Relaxed structures from a DFT study of CH adsorbed on Rh(211) precovered with 16.9 O per nm²

They can include metastable forms and reference structures, such as a clean host or a free molecule. Learned potentials proposed many of the starting structures, and made any amorphous part.

A slab (CHO18Rh72), relaxed in rev-vdW-DF2 with the first 36 atoms held:
92
Lattice="10.4379 0 0 -2.0876 10.227 0 0 0 25" pbc="T T F"
Rh 9.394 0.852 6
Rh 7.307 2.557 6
Rh 5.219 4.261 6
Rh 3.131 5.966 6
Rh 1.044 7.67 6
Rh -1.044 9.375 6
Rh 3.479 0 6.778
Rh 1.392 1.704 6.778
Rh -0.696 3.409 6.778
Rh 7.654 5.114 6.778
Rh 5.567 6.818 6.778
Rh 3.479 8.523 6.778
Rh 5.915 0.852 7.556
Rh 3.827 2.557 7.556
Rh 1.74 4.261 7.556
Rh -0.348 5.966 7.556
Rh 8.002 7.67 7.556
Rh 5.915 9.375 7.556
Rh 0 0 8.334
Rh 8.35 1.704 8.334
Rh 6.263 3.409 8.334
Rh 4.175 5.114 8.334
Rh 2.088 6.818 8.334
Rh 0 8.523 8.334
Rh 2.436 0.852 9.112
Rh 0.348 2.557 9.112
Rh 8.698 4.261 9.112
Rh 6.611 5.966 9.112
Rh 4.523 7.67 9.112
Rh 2.436 9.375 9.112
Rh 6.959 0 9.89
Rh 4.871 1.704 9.89
Rh 2.783 3.409 9.89
Rh 0.696 5.114 9.89
Rh -1.392 6.818 9.89
Rh 6.959 8.523 9.89
Rh 7.314 2.563 10.636
Rh 5.221 4.282 10.623
Rh 3.118 5.973 10.645
Rh 9.399 0.86 10.659
Rh 1.031 7.669 10.678
Rh -1.046 9.392 10.675
Rh 3.472 0.005 11.446
Rh -0.68 3.413 11.432
Rh 7.688 5.107 11.405
Rh 5.551 6.868 11.384
Rh 3.471 8.536 11.428
Rh 1.381 1.693 11.485
Rh 5.941 0.873 12.122
Rh 3.841 2.586 12.147
Rh 1.733 4.267 12.163
Rh -0.377 5.969 12.24
Rh 7.985 7.644 12.195
Rh 5.896 9.348 12.253
Rh 6.225 3.417 12.937
Rh 4.148 5.106 12.949
Rh 8.363 1.739 12.964
Rh 2.079 6.783 13.015
Rh -0.014 8.567 12.993
Rh 8.272 10.212 13.088
Rh 6.579 5.915 13.672
Rh 4.594 7.622 13.868
O 5.891 0.537 14.064
O 3.675 2.416 14.134
O 1.369 4.101 14.085
Rh 8.733 4.505 14.092
Rh 2.397 0.847 14.236
Rh 2.473 9.271 14.238
Rh 0.156 2.559 14.327
O 7.527 2.92 14.313
O 5.392 4.492 14.408
O 3.304 6.101 14.444
O 9.329 0.978 14.541
O 1.15 7.806 14.459
O -0.895 9.58 14.481
Rh 7.208 8.122 14.644
Rh -0.813 6.857 14.864
C 7.858 6.109 15.185
Rh 5.452 10.037 15.214
O 4.035 8.687 15.404
O 3.837 0.336 15.547
Rh 5.155 1.817 15.467
Rh 2.809 3.692 15.467
O 1.626 2.09 15.59
O 9.664 3.73 15.726
H 7.545 5.833 16.208
O 6.742 9.065 16.179
O 6.673 1.168 16.364
O 4.267 3.08 16.567
Rh 0.159 5.194 16.611
O 1.841 4.597 16.828
O -0.61 6.814 16.813

A slab (CHO18Rh72), relaxed in rev-vdW-DF2 with the first 36 atoms held:
92
Lattice="10.4379 0 0 -2.0876 10.227 0 0 0 25" pbc="T T F"
Rh 9.394 0.852 6
Rh 7.307 2.557 6
Rh 5.219 4.261 6
Rh 3.131 5.966 6
Rh 1.044 7.67 6
Rh -1.044 9.375 6
Rh 3.479 0 6.778
Rh 1.392 1.704 6.778
Rh -0.696 3.409 6.778
Rh 7.654 5.114 6.778
Rh 5.567 6.818 6.778
Rh 3.479 8.523 6.778
Rh 5.915 0.852 7.556
Rh 3.827 2.557 7.556
Rh 1.74 4.261 7.556
Rh -0.348 5.966 7.556
Rh 8.002 7.67 7.556
Rh 5.915 9.375 7.556
Rh 0 0 8.334
Rh 8.35 1.704 8.334
Rh 6.263 3.409 8.334
Rh 4.175 5.114 8.334
Rh 2.088 6.818 8.334
Rh 0 8.523 8.334
Rh 2.436 0.852 9.112
Rh 0.348 2.557 9.112
Rh 8.698 4.261 9.112
Rh 6.611 5.966 9.112
Rh 4.523 7.67 9.112
Rh 2.436 9.375 9.112
Rh 6.959 0 9.89
Rh 4.871 1.704 9.89
Rh 2.783 3.409 9.89
Rh 0.696 5.114 9.89
Rh -1.392 6.818 9.89
Rh 6.959 8.523 9.89
Rh 9.399 0.858 10.637
Rh 7.309 2.558 10.64
Rh 5.225 4.266 10.645
Rh 3.138 5.975 10.638
Rh 1.045 7.669 10.643
Rh -1.044 9.366 10.65
Rh 1.412 1.71 11.401
Rh 9.735 3.434 11.424
Rh 7.664 5.13 11.428
Rh 5.574 6.831 11.441
Rh 3.479 8.531 11.436
Rh 1.397 10.221 11.437
Rh 1.768 4.303 12.147
Rh 5.937 0.879 12.156
Rh 3.867 2.603 12.181
Rh -0.362 5.956 12.17
Rh 8.005 7.685 12.214
Rh 5.933 9.414 12.179
Rh 2.077 6.799 12.938
Rh 10.432 0.006 12.977
Rh 8.363 1.725 12.973
Rh 6.304 3.427 12.995
Rh 4.2 5.122 12.993
Rh -0.033 8.46 12.987
Rh 0.27 2.574 13.884
Rh 2.367 0.781 13.984
Rh 8.889 4.434 13.999
O 5.548 0.492 14.072
O 1.398 4.182 14.103
O 3.552 2.339 14.163
O 7.834 7.436 14.19
Rh 4.463 7.624 14.235
Rh 2.282 9.174 14.155
O 5.719 9.204 14.179
Rh 6.519 5.897 14.266
O 9.579 1.088 14.419
O 7.599 2.877 14.363
O 5.323 4.37 14.443
O 3.231 6.115 14.434
O -0.911 9.536 14.418
O 1.054 7.595 14.479
Rh 0.743 5.624 15.435
O 8.011 5.273 15.534
Rh 2.209 3.065 15.556
Rh 4.401 1.216 15.663
C 5.696 7.034 15.665
Rh 4.446 9.92 15.657
Rh 6.965 8.532 15.751
Rh 8.997 6.867 15.954
O 1.055 4.137 16.582
H 5.327 6.601 16.61
O 3.265 2.186 16.845
O 0.126 6.669 16.912
O 5.849 9.612 16.863
O 5.394 0.38 17.012
O 8.149 8.09 17.154

A slab (CHO18Rh72), relaxed in rev-vdW-DF2 with the first 36 atoms held:
92
Lattice="10.4379 0 0 -2.0876 10.227 0 0 0 25" pbc="T T F"
Rh 9.394 0.852 6
Rh 7.307 2.557 6
Rh 5.219 4.261 6
Rh 3.131 5.966 6
Rh 1.044 7.67 6
Rh -1.044 9.375 6
Rh 3.479 0 6.778
Rh 1.392 1.704 6.778
Rh -0.696 3.409 6.778
Rh 7.654 5.114 6.778
Rh 5.567 6.818 6.778
Rh 3.479 8.523 6.778
Rh 5.915 0.852 7.556
Rh 3.827 2.557 7.556
Rh 1.74 4.261 7.556
Rh -0.348 5.966 7.556
Rh 8.002 7.67 7.556
Rh 5.915 9.375 7.556
Rh 0 0 8.334
Rh 8.35 1.704 8.334
Rh 6.263 3.409 8.334
Rh 4.175 5.114 8.334
Rh 2.088 6.818 8.334
Rh 0 8.523 8.334
Rh 2.436 0.852 9.112
Rh 0.348 2.557 9.112
Rh 8.698 4.261 9.112
Rh 6.611 5.966 9.112
Rh 4.523 7.67 9.112
Rh 2.436 9.375 9.112
Rh 6.959 0 9.89
Rh 4.871 1.704 9.89
Rh 2.783 3.409 9.89
Rh 0.696 5.114 9.89
Rh -1.392 6.818 9.89
Rh 6.959 8.523 9.89
Rh 7.318 2.562 10.644
Rh 5.216 4.267 10.631
Rh 3.133 5.975 10.644
Rh 9.403 0.849 10.654
Rh 1.043 7.689 10.655
Rh -1.048 9.387 10.674
Rh -0.678 3.401 11.434
Rh 7.687 5.113 11.416
Rh 5.567 6.846 11.414
Rh 3.486 8.539 11.408
Rh 3.478 0.012 11.479
Rh 1.384 1.703 11.465
Rh 5.939 0.881 12.127
Rh 3.854 2.586 12.165
Rh 1.75 4.269 12.174
Rh -0.32 6.012 12.152
Rh 7.983 7.638 12.213
Rh 5.892 9.338 12.239
Rh 8.339 1.655 12.964
Rh 6.237 3.434 12.958
Rh 4.18 5.114 12.97
Rh 2.099 6.814 12.99
Rh -0.026 8.535 12.979
Rh 8.284 10.19 13.044
Rh 6.653 5.919 13.81
Rh 4.54 7.638 13.866
Rh 8.611 4.206 14.042
O 5.824 0.564 14.072
O 1.472 3.971 14.117
O -0.548 5.724 14.09
Rh 2.448 0.787 14.162
O 3.676 2.352 14.159
Rh 2.409 9.336 14.219
Rh 0.202 2.413 14.328
O 7.418 2.73 14.364
O 5.393 4.486 14.435
O 3.282 6.123 14.427
O 9.351 0.928 14.54
O 1.163 7.845 14.46
O -0.889 9.547 14.495
Rh 7.023 8.287 14.597
Rh -1.078 7.281 15.212
Rh 5.307 10.078 15.315
C 7.561 6.578 15.45
O 3.917 8.693 15.396
Rh 4.821 1.442 15.549
O 1.657 1.897 15.617
O -0.636 3.739 15.591
Rh 2.8 3.512 15.691
Rh 0.718 5.151 15.731
O 6.583 9.118 16.262
H 7.253 6.212 16.445
O 6.373 1.019 16.488
O -0.193 6.499 16.708
O 4.144 2.691 16.766
O 1.957 4.565 17.02

A slab (O18Rh72), relaxed in rev-vdW-DF2 with the first 36 atoms held:
90
Lattice="10.4379 0 0 -2.0876 10.227 0 0 0 25" pbc="T T F"
Rh 9.394 0.852 6
Rh 7.307 2.557 6
Rh 5.219 4.261 6
Rh 3.131 5.966 6
Rh 1.044 7.67 6
Rh -1.044 9.375 6
Rh 3.479 0 6.778
Rh 1.392 1.704 6.778
Rh -0.696 3.409 6.778
Rh 7.654 5.114 6.778
Rh 5.567 6.818 6.778
Rh 3.479 8.523 6.778
Rh 5.915 0.852 7.556
Rh 3.827 2.557 7.556
Rh 1.74 4.261 7.556
Rh -0.348 5.966 7.556
Rh 8.002 7.67 7.556
Rh 5.915 9.375 7.556
Rh 0 0 8.334
Rh 8.35 1.704 8.334
Rh 6.263 3.409 8.334
Rh 4.175 5.114 8.334
Rh 2.088 6.818 8.334
Rh 0 8.523 8.334
Rh 2.436 0.852 9.112
Rh 0.348 2.557 9.112
Rh 8.698 4.261 9.112
Rh 6.611 5.966 9.112
Rh 4.523 7.67 9.112
Rh 2.436 9.375 9.112
Rh 6.959 0 9.89
Rh 4.871 1.704 9.89
Rh 2.783 3.409 9.89
Rh 0.696 5.114 9.89
Rh -1.392 6.818 9.89
Rh 6.959 8.523 9.89
Rh 7.314 2.562 10.642
Rh 5.217 4.27 10.627
Rh 3.131 5.976 10.645
Rh 9.404 0.851 10.664
Rh 1.034 7.677 10.659
Rh -1.039 9.391 10.679
Rh -0.677 3.403 11.417
Rh 7.679 5.112 11.397
Rh 5.559 6.85 11.404
Rh 3.48 8.541 11.411
Rh 3.486 0.021 11.452
Rh 1.374 1.698 11.487
Rh 5.943 0.877 12.125
Rh 3.846 2.579 12.162
Rh 1.74 4.284 12.177
Rh -0.348 6.008 12.224
Rh 7.984 7.644 12.179
Rh 5.895 9.34 12.239
Rh 0.051 8.558 12.943
Rh 8.351 1.692 12.973
Rh 6.222 3.427 12.956
Rh 4.152 5.093 12.969
Rh 2.078 6.82 12.997
Rh 8.281 10.157 13.093
Rh 6.577 5.955 13.703
Rh 4.545 7.652 13.845
Rh 8.596 4.348 13.964
O 5.893 0.53 14.067
O 3.679 2.284 14.148
O 1.434 4.036 14.136
Rh 2.44 0.754 14.229
O -0.742 6.009 14.201
Rh 0.187 2.454 14.34
O 7.461 2.815 14.342
Rh 2.449 9.326 14.275
O 5.398 4.518 14.43
O 3.287 6.141 14.415
O 9.35 0.945 14.544
O 1.187 7.862 14.515
O -0.88 9.453 14.534
Rh 7.109 8.144 14.577
Rh 5.417 10.019 15.27
O 3.999 8.672 15.417
Rh 4.91 1.446 15.525
O -0.703 3.819 15.521
O 1.655 1.949 15.61
Rh 2.846 3.54 15.607
Rh 0.592 5.289 15.628
Rh -1.028 7.709 15.565
O 6.742 9.043 16.185
O 6.498 1.015 16.422
O 4.196 2.729 16.686
O -0.469 6.45 16.739
O 1.928 4.662 16.815
